Relaxed structures from a DFT study of HI adsorbed on Si-terminated tetragonal MoSi2(112) precovered with 7.3 Si per nm²

They can include metastable forms and reference structures, such as a clean host or a free molecule. Learned potentials proposed many of the starting structures, and made any amorphous part.

A slab (HIMo24Si69), relaxed in rev-vdW-DF2 with the first 48 atoms held:
95
Lattice="12.8556 0 0 -3.222 9.6417 0 0 0 25" pbc="T T F"
Si 3.178 3.18 6
Si 9.606 3.18 6
Si -0.039 6.394 6
Si 6.389 6.394 6
Si 3.172 9.608 6
Si 9.6 9.608 6
Si 5.609 2.397 6.673
Si 12.036 2.397 6.673
Si 2.392 5.611 6.673
Si 8.82 5.611 6.673
Si -0.825 8.825 6.673
Si 5.603 8.825 6.673
Mo 1.581 1.583 7.321
Mo 8.009 1.583 7.321
Mo 4.793 4.797 7.321
Mo 11.22 4.797 7.321
Mo 1.576 8.011 7.321
Mo 8.004 8.011 7.321
Si 3.982 0.769 7.968
Si 10.41 0.769 7.968
Si 0.765 3.983 7.968
Si 7.193 3.983 7.968
Si 3.977 7.197 7.968
Si 10.404 7.197 7.968
Si 3.196 3.199 8.641
Si 9.624 3.199 8.641
Si -0.02 6.413 8.641
Si 6.407 6.413 8.641
Si 3.191 9.627 8.641
Si 9.619 9.627 8.641
Mo 5.597 2.385 9.289
Mo 12.024 2.385 9.289
Mo 2.38 5.599 9.289
Mo 8.808 5.599 9.289
Mo -0.836 8.813 9.289
Mo 5.591 8.813 9.289
Si 1.57 1.571 9.937
Si 7.997 1.571 9.937
Si 4.781 4.785 9.937
Si 11.209 4.785 9.937
Si 1.564 7.999 9.937
Si 7.992 7.999 9.937
Si 4 0.787 10.609
Si 10.428 0.787 10.609
Si 0.784 4.001 10.609
Si 7.212 4.001 10.609
Si 3.995 7.215 10.609
Si 10.423 7.215 10.609
Mo 3.182 3.187 11.267
Mo 9.606 3.182 11.271
Mo -0.028 6.4 11.331
Mo 6.396 6.403 11.304
Mo 3.181 9.617 11.279
Mo 9.602 9.618 11.277
Si 2.382 5.589 11.92
Si 8.813 5.578 11.942
Si -0.839 8.822 11.903
Si 5.583 8.831 11.905
Si 5.597 2.381 11.954
Si 12.025 2.377 11.951
Si 1.585 1.571 12.546
Si 4.783 4.807 12.55
Si 11.222 4.801 12.545
Si 8.025 8.023 12.475
Si 7.993 1.556 12.563
Si 1.594 8.018 12.646
Mo 3.996 0.799 13.193
Mo 10.432 0.76 13.221
Mo 4.025 7.256 13.226
Mo 10.396 7.26 13.225
Mo 0.822 3.995 13.259
Mo 7.252 4.02 13.29
Si 0.019 0.027 13.838
Si 9.654 3.15 13.784
Si 3.207 3.196 13.786
Si 6.455 6.407 13.836
Si 3.129 9.618 13.846
Si -0.028 6.379 13.926
Si 2.348 5.723 14.519
Si -0.594 8.646 14.471
Si 5.643 8.738 14.54
Si 8.918 5.54 14.617
Si 1.059 1.97 15.026
Si 7.391 1.982 14.984
Si -1.303 4.272 15.014
Si 5.019 4.378 15.011
Si 8.143 8.013 15.01
Si 11.488 1.902 15.323
Si 4.996 1.964 15.315
Si 2.976 0.784 15.942
Si 9.354 0.89 15.933
Si 10.664 6.343 15.972
Si 4.044 6.41 15.984
H 2.124 5.128 16.585
I 1.173 4.154 17.722

A slab (HIMo24Si69), relaxed in rev-vdW-DF2 with the first 48 atoms held:
95
Lattice="12.8556 0 0 -3.222 9.6417 0 0 0 25" pbc="T T F"
Si 3.178 3.18 6
Si 9.606 3.18 6
Si -0.039 6.394 6
Si 6.389 6.394 6
Si 3.172 9.608 6
Si 9.6 9.608 6
Si 5.609 2.397 6.673
Si 12.036 2.397 6.673
Si 2.392 5.611 6.673
Si 8.82 5.611 6.673
Si -0.825 8.825 6.673
Si 5.603 8.825 6.673
Mo 1.581 1.583 7.321
Mo 8.009 1.583 7.321
Mo 4.793 4.797 7.321
Mo 11.22 4.797 7.321
Mo 1.576 8.011 7.321
Mo 8.004 8.011 7.321
Si 3.982 0.769 7.968
Si 10.41 0.769 7.968
Si 0.765 3.983 7.968
Si 7.193 3.983 7.968
Si 3.977 7.197 7.968
Si 10.404 7.197 7.968
Si 3.196 3.199 8.641
Si 9.624 3.199 8.641
Si -0.02 6.413 8.641
Si 6.407 6.413 8.641
Si 3.191 9.627 8.641
Si 9.619 9.627 8.641
Mo 5.597 2.385 9.289
Mo 12.024 2.385 9.289
Mo 2.38 5.599 9.289
Mo 8.808 5.599 9.289
Mo -0.836 8.813 9.289
Mo 5.591 8.813 9.289
Si 1.57 1.571 9.937
Si 7.997 1.571 9.937
Si 4.781 4.785 9.937
Si 11.209 4.785 9.937
Si 1.564 7.999 9.937
Si 7.992 7.999 9.937
Si 4 0.787 10.609
Si 10.428 0.787 10.609
Si 0.784 4.001 10.609
Si 7.212 4.001 10.609
Si 3.995 7.215 10.609
Si 10.423 7.215 10.609
Mo 3.182 3.187 11.267
Mo 9.606 3.182 11.27
Mo -0.028 6.399 11.331
Mo 6.396 6.403 11.303
Mo 3.18 9.617 11.279
Mo 9.603 9.619 11.276
Si 2.382 5.59 11.922
Si 8.813 5.578 11.944
Si -0.838 8.822 11.904
Si 5.583 8.831 11.907
Si 5.598 2.381 11.954
Si 12.024 2.377 11.952
Si 1.585 1.571 12.545
Si 4.783 4.807 12.549
Si 11.221 4.801 12.544
Si 8.025 8.023 12.473
Si 7.993 1.556 12.562
Si 1.595 8.017 12.647
Mo 3.996 0.8 13.193
Mo 10.432 0.76 13.219
Mo 4.026 7.256 13.224
Mo 10.396 7.26 13.224
Mo 0.823 3.995 13.262
Mo 7.252 4.021 13.29
Si 0.018 0.026 13.837
Si 3.207 3.196 13.785
Si 9.653 3.151 13.785
Si 6.453 6.406 13.833
Si 3.129 9.617 13.847
Si -0.029 6.376 13.926
Si 2.351 5.719 14.523
Si -0.589 8.641 14.472
Si 5.648 8.732 14.545
Si 8.909 5.551 14.623
Si 1.063 1.961 15.023
Si 7.391 1.982 14.981
Si -1.308 4.273 15.01
Si 5.021 4.374 15.011
Si 8.14 8.012 15.012
Si 11.491 1.903 15.322
Si 4.997 1.96 15.318
Si 2.979 0.778 15.945
Si 9.357 0.893 15.927
Si 10.666 6.346 15.969
Si 4.046 6.405 15.982
H 2.105 5.104 16.644
I 1.177 4.143 17.772

A slab (HIMo24Si69), relaxed in rev-vdW-DF2 with the first 48 atoms held:
95
Lattice="12.8556 0 0 -3.222 9.6417 0 0 0 25" pbc="T T F"
Si 3.178 3.18 6
Si 9.606 3.18 6
Si -0.039 6.394 6
Si 6.389 6.394 6
Si 3.172 9.608 6
Si 9.6 9.608 6
Si 5.609 2.397 6.673
Si 12.036 2.397 6.673
Si 2.392 5.611 6.673
Si 8.82 5.611 6.673
Si -0.825 8.825 6.673
Si 5.603 8.825 6.673
Mo 1.581 1.583 7.321
Mo 8.009 1.583 7.321
Mo 4.793 4.797 7.321
Mo 11.22 4.797 7.321
Mo 1.576 8.011 7.321
Mo 8.004 8.011 7.321
Si 3.982 0.769 7.968
Si 10.41 0.769 7.968
Si 0.765 3.983 7.968
Si 7.193 3.983 7.968
Si 3.977 7.197 7.968
Si 10.404 7.197 7.968
Si 3.196 3.199 8.641
Si 9.624 3.199 8.641
Si -0.02 6.413 8.641
Si 6.407 6.413 8.641
Si 3.191 9.627 8.641
Si 9.619 9.627 8.641
Mo 5.597 2.385 9.289
Mo 12.024 2.385 9.289
Mo 2.38 5.599 9.289
Mo 8.808 5.599 9.289
Mo -0.836 8.813 9.289
Mo 5.591 8.813 9.289
Si 1.57 1.571 9.937
Si 7.997 1.571 9.937
Si 4.781 4.785 9.937
Si 11.209 4.785 9.937
Si 1.564 7.999 9.937
Si 7.992 7.999 9.937
Si 4 0.787 10.609
Si 10.428 0.787 10.609
Si 0.784 4.001 10.609
Si 7.212 4.001 10.609
Si 3.995 7.215 10.609
Si 10.423 7.215 10.609
Mo 3.182 3.187 11.266
Mo 9.606 3.182 11.271
Mo -0.029 6.399 11.329
Mo 6.398 6.403 11.301
Mo 3.179 9.618 11.279
Mo 9.604 9.618 11.279
Si 2.381 5.591 11.935
Si 8.813 5.579 11.944
Si -0.837 8.82 11.906
Si 5.583 8.83 11.91
Si 5.597 2.382 11.954
Si 12.023 2.376 11.953
Si 1.588 1.571 12.536
Si 4.783 4.809 12.546
Si 11.221 4.801 12.54
Si 8.024 8.023 12.474
Si 7.992 1.555 12.561
Si 1.598 8.015 12.65
Mo 3.996 0.801 13.196
Mo 10.432 0.761 13.221
Mo 4.028 7.257 13.22
Mo 10.398 7.259 13.228
Mo 0.823 3.993 13.262
Mo 7.25 4.023 13.288
Si 0.012 0.018 13.836
Si 9.645 3.147 13.785
Si 3.208 3.2 13.781
Si 6.448 6.407 13.833
Si 3.129 9.616 13.847
Si -0.023 6.373 13.918
Si -0.582 8.633 14.474
Si 8.897 5.553 14.622
Si 2.353 5.708 14.553
Si 5.636 8.726 14.553
Si 1.075 1.932 14.998
Si 7.389 1.985 14.98
Si -1.331 4.281 14.995
Si 5.01 4.393 15.013
Si 8.132 8.016 15.013
Si 11.5 1.91 15.327
Si 4.997 1.973 15.311
Si 2.99 0.768 15.948
Si 9.358 0.896 15.921
Si 10.648 6.346 15.971
Si 4.032 6.412 15.998
I 1.379 4.402 17.783
H 0.503 3.48 18.826

A slab (HIMo24Si69), relaxed in rev-vdW-DF2 with the first 48 atoms held:
95
Lattice="12.8556 0 0 -3.222 9.6417 0 0 0 25" pbc="T T F"
Si 3.178 3.18 6
Si 9.606 3.18 6
Si -0.039 6.394 6
Si 6.389 6.394 6
Si 3.172 9.608 6
Si 9.6 9.608 6
Si 5.609 2.397 6.673
Si 12.036 2.397 6.673
Si 2.392 5.611 6.673
Si 8.82 5.611 6.673
Si -0.825 8.825 6.673
Si 5.603 8.825 6.673
Mo 1.581 1.583 7.321
Mo 8.009 1.583 7.321
Mo 4.793 4.797 7.321
Mo 11.22 4.797 7.321
Mo 1.576 8.011 7.321
Mo 8.004 8.011 7.321
Si 3.982 0.769 7.968
Si 10.41 0.769 7.968
Si 0.765 3.983 7.968
Si 7.193 3.983 7.968
Si 3.977 7.197 7.968
Si 10.404 7.197 7.968
Si 3.196 3.199 8.641
Si 9.624 3.199 8.641
Si -0.02 6.413 8.641
Si 6.407 6.413 8.641
Si 3.191 9.627 8.641
Si 9.619 9.627 8.641
Mo 5.597 2.385 9.289
Mo 12.024 2.385 9.289
Mo 2.38 5.599 9.289
Mo 8.808 5.599 9.289
Mo -0.836 8.813 9.289
Mo 5.591 8.813 9.289
Si 1.57 1.571 9.937
Si 7.997 1.571 9.937
Si 4.781 4.785 9.937
Si 11.209 4.785 9.937
Si 1.564 7.999 9.937
Si 7.992 7.999 9.937
Si 4 0.787 10.609
Si 10.428 0.787 10.609
Si 0.784 4.001 10.609
Si 7.212 4.001 10.609
Si 3.995 7.215 10.609
Si 10.423 7.215 10.609
Mo 3.183 3.188 11.263
Mo 9.602 3.185 11.259
Mo -0.021 6.396 11.322
Mo 6.4 6.399 11.309
Mo 3.176 9.605 11.269
Mo 9.599 9.628 11.277
Si 12.028 2.4 11.943
Si 2.397 5.582 11.932
Si -0.856 8.823 11.907
Si 5.59 8.84 11.898
Si 5.589 2.364 11.957
Si 8.802 5.567 12.003
Si 1.584 1.574 12.54
Si 8.024 8.027 12.527
Si 7.985 1.542 12.565
Si 4.787 4.791 12.58
Si 11.189 4.822 12.553
Si 1.605 8.012 12.644
Mo 3.989 0.776 13.193
Mo 10.428 0.826 13.169
Mo 0.831 4 13.249
Mo -2.422 7.3 13.209
Mo 7.224 3.954 13.292
Mo 4.078 7.258 13.252
Si 3.212 3.19 13.789
Si 9.643 3.194 13.784
Si 6.499 6.37 13.845
Si 3.158 9.584 13.847
Si 12.813 0.026 13.851
Si -0.052 6.385 13.876
Si -0.627 8.671 14.445
Si 2.202 5.823 14.503
Si 5.875 8.716 14.493
Si 1.069 1.944 14.984
Si 7.428 1.897 14.998
Si 5.16 4.1 15.014
Si -1.352 4.329 14.967
Si 8.329 7.736 15.093
Si 8.364 5.166 15.21
Si 5.034 1.778 15.348
Si 11.489 1.931 15.281
Si 4.162 6.127 15.61
Si 10.358 6.342 15.83
Si 9.408 0.87 15.913
Si 2.957 0.746 15.967
H 4.342 6.807 16.93
I 7.394 4.444 17.513
